Relaxed structures from a DFT study of the reaction CO* → C* + O* on Rh(111) precovered with 4.0 C per nm²

They can include metastable forms and reference structures, such as a clean host or a free molecule. Learned potentials proposed many of the starting structures, and made any amorphous part.

A slab (C4Rh64), relaxed in rev-vdW-DF2 with the first 32 atoms held:
68
Lattice="10.7803 0 0 -5.3901 9.336 0 0 0 22.5" pbc="T T F"
Rh 0 1.556 6
Rh 2.695 1.556 6
Rh 5.39 1.556 6
Rh 8.085 1.556 6
Rh -1.347 3.89 6
Rh 1.347 3.89 6
Rh 4.043 3.89 6
Rh 6.738 3.89 6
Rh -2.695 6.224 6
Rh 0 6.224 6
Rh 2.695 6.224 6
Rh 5.39 6.224 6
Rh -4.043 8.558 6
Rh -1.348 8.558 6
Rh 1.348 8.558 6
Rh 4.043 8.558 6
Rh 1.347 0.778 8.2
Rh 4.043 0.778 8.2
Rh 6.738 0.778 8.2
Rh 9.433 0.778 8.2
Rh 0 3.112 8.2
Rh 2.695 3.112 8.2
Rh 5.39 3.112 8.2
Rh 8.085 3.112 8.2
Rh -1.347 5.446 8.2
Rh 1.347 5.446 8.2
Rh 4.043 5.446 8.2
Rh 6.738 5.446 8.2
Rh -2.695 7.78 8.2
Rh 0 7.78 8.2
Rh 2.695 7.78 8.2
Rh 5.39 7.78 8.2
Rh 6.726 7.011 10.35
Rh 0.005 0.001 10.378
Rh -1.34 2.333 10.373
Rh 1.342 2.333 10.352
Rh 4.035 2.336 10.361
Rh 6.734 2.332 10.362
Rh -2.699 4.677 10.363
Rh 0.005 4.666 10.37
Rh 2.688 4.664 10.369
Rh 5.389 4.681 10.364
Rh -1.352 7.015 10.381
Rh 1.35 7.011 10.365
Rh 4.028 7.019 10.389
Rh -2.698 9.329 10.372
Rh 0.012 9.326 10.384
Rh 2.694 9.33 10.358
Rh 5.36 1.587 12.537
Rh -1.404 3.921 12.544
Rh 4.089 3.896 12.537
Rh 6.715 3.873 12.535
Rh -1.34 8.596 12.538
Rh -0.043 1.549 12.61
Rh 2.773 1.521 12.61
Rh 8.07 1.672 12.593
Rh 1.349 3.931 12.601
Rh -2.667 6.188 12.612
Rh -0.084 6.174 12.604
Rh 2.733 6.156 12.613
Rh 5.342 6.183 12.627
Rh -4.03 8.588 12.611
Rh 4.079 8.56 12.603
Rh 1.319 8.577 12.732
C 8.19 0.128 13.628
C 1.365 2.329 13.582
C 1.314 6.855 13.63
C 6.733 6.999 13.623
